Relaxed structures: Cc Cu2GeS3(010) on Pm-3m BaSnO3(110)

2 cells of Cu2GeS3(010) on 3 of BaSnO3(110), with [101] along [1-11]; the film is strained by −3.2% and −4.0% in the plane and +2.9% along its normal. The learned potential PET-MAD placed the film on the substrate, for up to three pairs of terminations. DFT then relaxed up to 6 Å on each side of the interface, with the rest of the substrate held and the rest of the film rigid, and the same atoms of each slab alone.

The interface (21 Ba, 32 Cu, 16 Ge, 63 O, 48 S and 21 Sn atoms), relaxed in r2SCAN+rVV10:
201
Lattice="4.1233 5.8312 0 -8.2465 5.8312 0 0 0 56" pbc="T T F"
O -6.184 4.471 6.515
O -2.061 4.47 6.515
O 2.063 4.471 6.515
Ba -4.122 5.684 7.524
Ba 0.001 5.684 7.524
Ba -4.122 11.515 7.524
O 0.001 2.621 7.667
O -4.122 8.452 7.667
O 0.001 8.452 7.667
Sn -2.06 2.974 7.764
Sn 2.063 2.974 7.764
Sn -2.06 8.805 7.764
O -6.185 7.136 8.963
O -2.061 7.136 8.963
O 2.062 7.136 8.963
O -2.065 4.23 9.335
O 2.058 4.23 9.335
O -2.065 10.061 9.335
O -0.001 0.017 10.594
Ba -0.002 2.889 10.645
Sn -6.185 5.826 10.598
O -4.124 5.848 10.594
Sn -2.062 5.826 10.598
O -0.001 5.848 10.594
Sn 2.061 5.826 10.598
Ba -4.126 8.72 10.645
Ba -0.003 8.72 10.645
O -2.062 1.458 12.067
O -6.185 4.373 12.067
O -2.062 4.373 12.067
O 2.062 4.373 12.067
O -6.185 7.289 12.067
O -2.062 7.289 12.067
Ba 0 0 13.525
O -4.123 2.916 13.525
Sn -2.062 2.916 13.525
O 0 2.916 13.525
Sn 2.062 2.916 13.525
Ba -4.123 5.831 13.525
Ba 0 5.831 13.525
O -4.123 8.747 13.525
Sn -2.062 8.747 13.525
O -2.062 1.458 14.983
O -6.185 4.373 14.983
O -2.062 4.373 14.983
O 2.062 4.373 14.983
O -6.185 7.289 14.983
O -2.062 7.289 14.983
O 0 0 16.441
Ba -4.123 2.916 16.441
Ba 0 2.916 16.441
Sn -6.185 5.831 16.441
O -4.123 5.831 16.441
Sn -2.062 5.831 16.441
O 0 5.831 16.441
Sn 2.062 5.831 16.441
Ba -4.123 8.747 16.441
O -2.062 1.458 17.899
O -6.185 4.373 17.899
O -2.062 4.373 17.899
O 2.062 4.373 17.899
O -6.185 7.289 17.899
O -2.062 7.289 17.899
Ba 0 0 19.356
O -4.123 2.916 19.356
Sn -2.062 2.916 19.356
O 0 2.916 19.356
Sn 2.062 2.916 19.356
Ba -4.123 5.831 19.356
Ba 0 5.831 19.356
O -4.123 8.747 19.356
Sn -2.062 8.747 19.356
O -2.062 1.458 20.814
O -6.185 4.373 20.814
O -2.062 4.373 20.814
O 2.062 4.373 20.814
O -6.185 7.289 20.814
O -2.062 7.289 20.814
Ba 0.025 2.883 22.216
Sn -2.058 5.833 22.221
O 0.024 5.878 22.194
Sn -6.2 5.803 22.326
O -4.147 5.802 22.321
Sn 2.061 5.818 22.258
Ba -0.066 8.755 22.265
O -4.138 11.602 22.294
Ba -4.094 8.728 22.356
O -2.051 7.248 23.632
O -1.881 4.38 23.682
O 1.862 4.379 23.75
O 2.149 7.201 23.815
O -2.102 10.188 23.829
O -6.274 7.236 23.859
O -3.961 2.892 24.998
Ba -0.048 5.988 24.963
Sn -2.011 2.99 25.094
Ba -4.019 6.048 25.137
O -4.356 8.819 25.183
Ba -4.124 11.537 25.233
Sn 1.922 2.986 25.26
O -0.073 2.625 25.394
Sn -1.937 8.776 25.473
O -1.967 4.598 26.532
O 1.653 4.576 26.622
O -5.519 4.651 26.591
S -5.906 7.377 27.833
S 0.483 7.209 27.855
S -1.395 4.258 28.053
Ge 0.807 5.02 28.119
Ge -5.983 5.154 28.205
S -3.944 10.371 28.224
Cu -1.841 2.255 28.698
Cu -4.06 8.217 28.686
Cu -2.549 5.023 29.825
Cu -0.4 7.971 29.807
S -4.722 4.401 29.868
Cu -6.587 7.937 29.935
S -2.573 7.283 30.014
S 1.368 4.32 30.099
S -0.503 1.395 30.199
Cu 3.504 4.985 30.271
Ge -1.637 2.078 31.937
S -1.628 4.372 31.915
Cu -5.576 5.021 31.867
S -5.756 7.264 31.923
S 0.379 7.363 31.878
Ge -3.651 7.831 31.876
Cu 0.478 5.144 32.014
S -3.579 10.122 32.014
S -0.544 1.411 33.837
S -2.605 7.243 33.837
S -4.734 4.368 33.873
S 1.451 4.368 33.873
Ge -2.647 4.961 33.915
Cu -6.655 7.962 33.886
Cu -0.471 7.962 33.886
Ge -4.709 10.792 33.915
Cu -1.532 2.121 35.739
S -1.599 4.355 35.742
Cu -3.594 7.952 35.739
S -3.661 10.186 35.742
Cu -5.651 5.036 35.816
Cu 0.534 5.036 35.816
S -5.726 7.27 35.815
S 0.459 7.27 35.815
Ge -6.773 7.877 37.642
Ge -0.588 7.877 37.642
S -0.613 1.452 37.682
S -4.665 4.326 37.72
S 1.52 4.326 37.72
Cu -2.534 5.046 37.668
S -2.675 7.283 37.682
Cu -4.596 10.877 37.668
Cu -1.501 2.131 39.635
S -1.641 4.368 39.622
S -5.698 7.243 39.586
S 0.487 7.243 39.586
Cu -3.563 7.962 39.635
S -3.703 10.199 39.622
Ge -5.74 4.961 39.664
Ge 0.445 4.961 39.664
S -4.692 4.355 41.491
S 1.493 4.355 41.491
Cu -6.686 7.952 41.489
Cu -0.501 7.952 41.489
S -0.572 1.439 41.565
Cu -2.558 5.036 41.565
S -2.634 7.27 41.565
Cu -4.62 10.867 41.565
Ge -1.619 2.046 43.392
Cu -5.626 5.046 43.417
Cu 0.558 5.046 43.417
S -5.767 7.283 43.431
S 0.418 7.283 43.431
Ge -3.681 7.877 43.392
S -1.573 4.326 43.469
S -3.634 10.157 43.469
S -0.556 1.418 45.349
S -2.618 7.249 45.349
S -4.745 4.396 45.396
S 1.439 4.396 45.396
Ge -2.643 4.962 45.4
Cu -6.652 7.975 45.362
Cu -0.467 7.975 45.362
Ge -4.704 10.793 45.4
S -1.589 4.351 47.214
S -3.651 10.182 47.214
S -5.768 7.25 47.312
S 0.417 7.25 47.312
Cu -1.521 2.075 47.352
Cu -3.583 7.906 47.352
Cu -5.566 4.93 47.479
Cu 0.619 4.93 47.479
Cu -2.965 5.355 48.593
Cu 3.22 5.355 48.593
Ge 1.136 2.479 48.666
Ge -0.926 8.31 48.666
S -0.648 1.547 49.411
S -2.71 7.378 49.411
S -4.712 4.411 49.541
S 1.473 4.411 49.541

The strained slab of Cc Cu2GeS3(010) alone (32 Cu, 16 Ge and 48 S atoms), relaxed in r2SCAN+rVV10:
96
Lattice="4.1233 5.8312 0 -8.2465 5.8312 0 0 0 35.84" pbc="T T F"
S -5.791 7.25 7.034
S 0.396 7.252 7.033
S -1.735 4.368 7.146
S -3.798 10.196 7.143
Ge -6.143 5.312 7.917
Ge 0.044 5.314 7.918
Cu -1.984 2.359 7.969
Cu -4.047 8.188 7.968
Cu -6.654 7.758 9.075
Cu -0.47 7.756 9.073
Cu -2.604 4.908 9.195
Cu -4.662 10.741 9.191
S -4.781 4.232 9.258
S 1.406 4.234 9.258
S -0.606 1.35 9.362
S -2.668 7.18 9.362
Ge -1.674 1.954 11.177
S -1.64 4.246 11.216
Cu -5.68 4.967 11.2
Cu 0.505 4.967 11.2
S -5.841 7.218 11.175
S 0.343 7.218 11.175
Ge -3.735 7.786 11.177
S -3.702 10.078 11.216
S -0.598 1.325 13.106
S -4.788 4.282 13.142
S 1.397 4.282 13.142
S -2.659 7.157 13.106
Ge -2.701 4.875 13.184
Cu -6.71 7.876 13.155
Cu -0.524 7.876 13.155
Ge -4.763 10.706 13.184
Cu -1.586 2.035 15.008
S -1.653 4.269 15.011
Cu -3.648 7.866 15.008
S -3.715 10.1 15.011
Cu -5.705 4.95 15.085
Cu 0.48 4.95 15.085
S -5.78 7.184 15.084
S 0.404 7.184 15.084
Cu -2.588 4.96 16.937
Ge -6.827 7.791 16.911
Ge -0.642 7.791 16.911
Cu -4.65 10.791 16.937
S -0.667 1.366 16.951
S -4.719 4.24 16.989
S 1.466 4.24 16.989
S -2.728 7.197 16.951
Cu -1.555 2.045 18.904
S -1.695 4.282 18.891
Ge -5.794 4.875 18.933
Ge 0.391 4.875 18.933
S -5.752 7.157 18.855
S 0.433 7.157 18.855
Cu -3.617 7.876 18.904
S -3.757 10.113 18.891
S -0.626 1.353 20.834
S -4.746 4.269 20.76
S 1.439 4.269 20.76
Cu -2.612 4.95 20.834
S -2.688 7.184 20.834
Cu -6.74 7.866 20.758
Cu -0.555 7.867 20.758
Cu -4.674 10.781 20.834
Ge -1.673 1.96 22.661
S -1.627 4.24 22.738
Cu -5.681 4.96 22.686
Cu 0.504 4.96 22.686
S -5.821 7.197 22.701
S 0.364 7.197 22.701
Ge -3.735 7.791 22.661
S -3.688 10.071 22.738
S -0.61 1.332 24.618
S -2.671 7.163 24.618
Cu -6.706 7.889 24.631
Cu -0.521 7.889 24.631
S -4.8 4.31 24.665
S 1.385 4.31 24.665
Ge -2.697 4.876 24.669
Ge -4.758 10.707 24.669
S -1.643 4.265 26.483
S -3.704 10.096 26.483
Cu -1.575 1.988 26.621
S -5.822 7.164 26.581
S 0.363 7.164 26.581
Cu -3.637 7.82 26.621
Cu -5.62 4.844 26.748
Cu 0.565 4.844 26.748
Ge 1.082 2.393 27.935
Cu -3.019 5.269 27.862
Cu 3.166 5.269 27.862
Ge -0.98 8.224 27.935
S -0.702 1.461 28.68
S -2.764 7.292 28.68
S -4.766 4.325 28.809
S 1.419 4.325 28.809
